Relaxed structures: I41/amd Zr9S2(110) on P-6m2 WC(10-10)

1 cell of Zr9S2(110) on 16 of WC(10-10), with [1-1-1] along [1-210]; the film is strained by +3.3% and −4.0% in the plane and +0.6% along its normal. The learned potential PET-MAD placed the film on the substrate, for up to three pairs of terminations. DFT then relaxed up to 6 Å on each side of the interface, with the rest of the substrate held and the rest of the film rigid, and the same atoms of each slab alone.

The strained slab of I41/amd Zr9S2(110) alone (16 S and 72 Zr atoms), relaxed in r2SCAN+rVV10:
88
Lattice="0 11.6196 0 -11.3315 -2.9049 0 0 0 26.88" pbc="T T F"
Zr -2.59 2.398 6.952
S -9.583 4.71 7.035
Zr -5.242 9.919 6.953
S -0.602 3.842 7.252
Zr -5.171 4.478 7.333
Zr -2.667 7.845 7.334
S -7.238 8.483 7.253
S -3.919 0.351 7.646
Zr -7.638 6.053 7.759
Zr -0.198 6.271 7.757
Zr -9.479 0.506 8.244
Zr -9.692 8.916 8.241
Zr -1.461 -0.208 8.594
Zr -6.377 0.91 8.595
Zr -2.786 4.947 8.751
Zr -5.052 7.374 8.752
Zr -8.517 3.4 9.103
Zr -10.652 6.016 9.104
Zr -7.126 -1.816 9.569
Zr -0.712 2.518 9.569
Zr -3.894 2.105 9.687
Zr -3.942 10.217 9.688
Zr -5.749 4.675 10.153
Zr -2.089 7.647 10.154
S -9.584 -1.101 10.355
S -6.46 2.324 10.735
Zr -11.072 2.758 10.698
Zr -8.097 6.66 10.7
S -1.377 9.999 10.735
S -3.919 6.161 11.058
Zr -8.578 1.022 11.212
Zr -10.591 8.396 11.21
Zr -5.588 -0.117 11.72
Zr -2.246 0.82 11.72
Zr -2.629 3.966 11.896
Zr -5.208 8.356 11.895
Zr -8.105 4.022 12.239
Zr -11.065 5.395 12.239
Zr -8.102 -1.782 12.663
Zr -11.072 -0.42 12.66
Zr -5.203 2.536 13.02
Zr -2.634 9.783 13.02
Zr -5.58 5.711 13.191
Zr -2.258 6.61 13.192
Zr -10.608 2.568 13.658
Zr -8.563 6.853 13.658
S -3.912 0.357 13.844
Zr -8.053 0.845 14.196
S -1.372 4.197 14.188
S -6.464 8.131 14.186
Zr -11.103 8.575 14.195
S -9.584 4.709 14.521
Zr -5.727 -1.146 14.711
Zr -2.102 1.856 14.718
Zr -3.956 4.438 15.199
Zr -3.885 7.884 15.195
Zr -7.117 4.004 15.324
Zr -0.719 8.313 15.325
Zr -10.658 0.115 15.668
Zr -8.506 9.302 15.672
Zr -4.963 1.596 16.203
Zr -2.864 10.719 16.192
Zr -1.458 5.47 16.509
Zr -6.378 6.849 16.506
Zr -9.62 2.999 16.635
Zr -9.547 6.419 16.628
Zr -0.102 0.298 17.105
Zr -7.729 0.414 17.103
S -3.918 6.162 17.242
S -7.109 2.805 17.636
S -0.72 9.524 17.635
S -9.579 -1.097 17.851
Zr -2.416 2.267 17.916
Zr -5.401 10.069 17.908
Zr -5.02 4.114 18.184
Zr -2.818 8.214 18.167
Zr -10.896 1.003 18.62
Zr -11.231 4.243 18.637
Zr -7.94 5.181 18.631
Zr -8.264 8.417 18.615
Zr -2.276 -0.553 19.18
Zr -5.566 1.253 19.192
Zr -2.532 5.444 19.393
Zr -5.313 6.889 19.388
Zr -8.545 2.377 19.723
Zr -10.615 7.036 19.727
Zr -11.075 -1.753 19.912
Zr -8.098 -0.447 19.923
